Relaxed point defects in Y4Ba8Cu12O25 (Pmmm)

Each is one defect in a periodic cell, named by the atoms that it adds and removes. Nearby atoms may have rearranged, and its site needn't be the most stable one. Unless it was free, the lattice is the bulk crystal's, which may come from another functional.

One interstitial O atom (Ba16Cu24O51Y8), relaxed in r2SCAN with the lattice free:
99
Lattice="-7.6752 0 0 0 -7.7331 0 0 0 23.6448" pbc="T T T"
O -7.674 -5.798 0.006
Cu -7.674 -3.86 0.006
Cu -3.836 -3.8 0.006
O -7.674 -1.931 0.006
O -3.836 -1.931 0.006
Cu -3.836 -0.063 0.006
Cu -7.674 -0.002 0.006
O -3.836 -7.578 1.792
O -3.836 -4.018 1.792
O -7.674 -3.845 1.86
O -7.674 -0.018 1.86
Ba -5.756 -1.931 2.15
Ba -1.917 -1.931 2.15
Ba -5.817 -5.798 2.233
Ba -1.856 -5.798 2.233
Cu -3.836 -7.726 4.224
Cu -7.674 -3.858 4.222
Cu -3.836 -3.87 4.224
Cu -7.674 -0.005 4.222
O -5.757 -7.73 4.443
O -1.916 -7.73 4.443
O -5.757 -3.866 4.443
O -1.916 -3.866 4.443
O -7.674 -1.931 4.448
O -3.836 -1.931 4.424
O -7.674 -5.798 4.458
O -3.836 -5.798 4.486
Y -5.752 -1.931 5.832
Y -1.921 -1.931 5.832
Y -5.752 -5.798 5.858
Y -1.921 -5.798 5.858
O -5.755 -7.732 7.307
O -1.918 -7.732 7.307
O -7.674 -5.798 7.33
O -3.836 -5.798 7.343
O -5.755 -3.864 7.307
O -1.918 -3.864 7.307
O -7.674 -1.931 7.313
O -3.836 -1.931 7.306
Cu -7.674 -3.863 7.459
Cu -3.836 -3.863 7.461
Cu -7.674 0 7.459
Cu -3.836 0 7.461
Ba -5.755 -5.798 9.491
Ba -1.918 -5.798 9.491
Ba -5.756 -1.931 9.481
Ba -1.917 -1.931 9.481
O -7.674 -3.862 10.042
O -3.836 -3.861 10.042
O -7.674 -0.001 10.042
O -3.836 -0.002 10.042
Cu -7.674 -3.86 11.829
Cu -3.836 -3.859 11.829
Cu -7.674 -0.002 11.829
Cu -3.836 -0.004 11.829
O -7.674 -3.862 13.615
O -3.836 -3.861 13.615
O -7.674 -0.001 13.615
O -3.836 -0.002 13.615
Ba -5.755 -5.798 14.167
Ba -1.918 -5.798 14.167
Ba -5.756 -1.931 14.177
Ba -1.917 -1.931 14.177
Cu -7.674 -3.863 16.199
Cu -3.836 -3.863 16.196
Cu -7.674 0 16.199
Cu -3.836 0 16.196
O -7.674 -5.798 16.327
O -3.836 -5.798 16.314
O -7.674 -1.931 16.345
O -5.755 -7.732 16.351
O -1.918 -7.732 16.351
O -5.755 -3.864 16.351
O -1.918 -3.864 16.351
O -3.836 -1.931 16.352
Y -5.752 -5.798 17.8
Y -1.921 -5.798 17.8
Y -5.752 -1.931 17.826
Y -1.921 -1.931 17.826
O -5.757 -7.73 19.215
O -1.916 -7.73 19.215
O -7.674 -5.798 19.2
O -3.836 -5.798 19.171
O -5.757 -3.866 19.215
O -1.916 -3.866 19.215
O -7.674 -1.931 19.209
O -3.836 -1.931 19.233
Cu -3.836 -7.726 19.434
Cu -7.674 -3.858 19.435
Cu -3.836 -3.87 19.434
Cu -7.674 -0.005 19.435
Ba -5.817 -5.798 21.424
Ba -1.856 -5.798 21.424
Ba -5.756 -1.931 21.508
Ba -1.917 -1.931 21.508
O -7.674 -3.845 21.797
O -7.674 -0.018 21.797
O -3.836 -7.578 21.866
O -3.836 -4.018 21.866
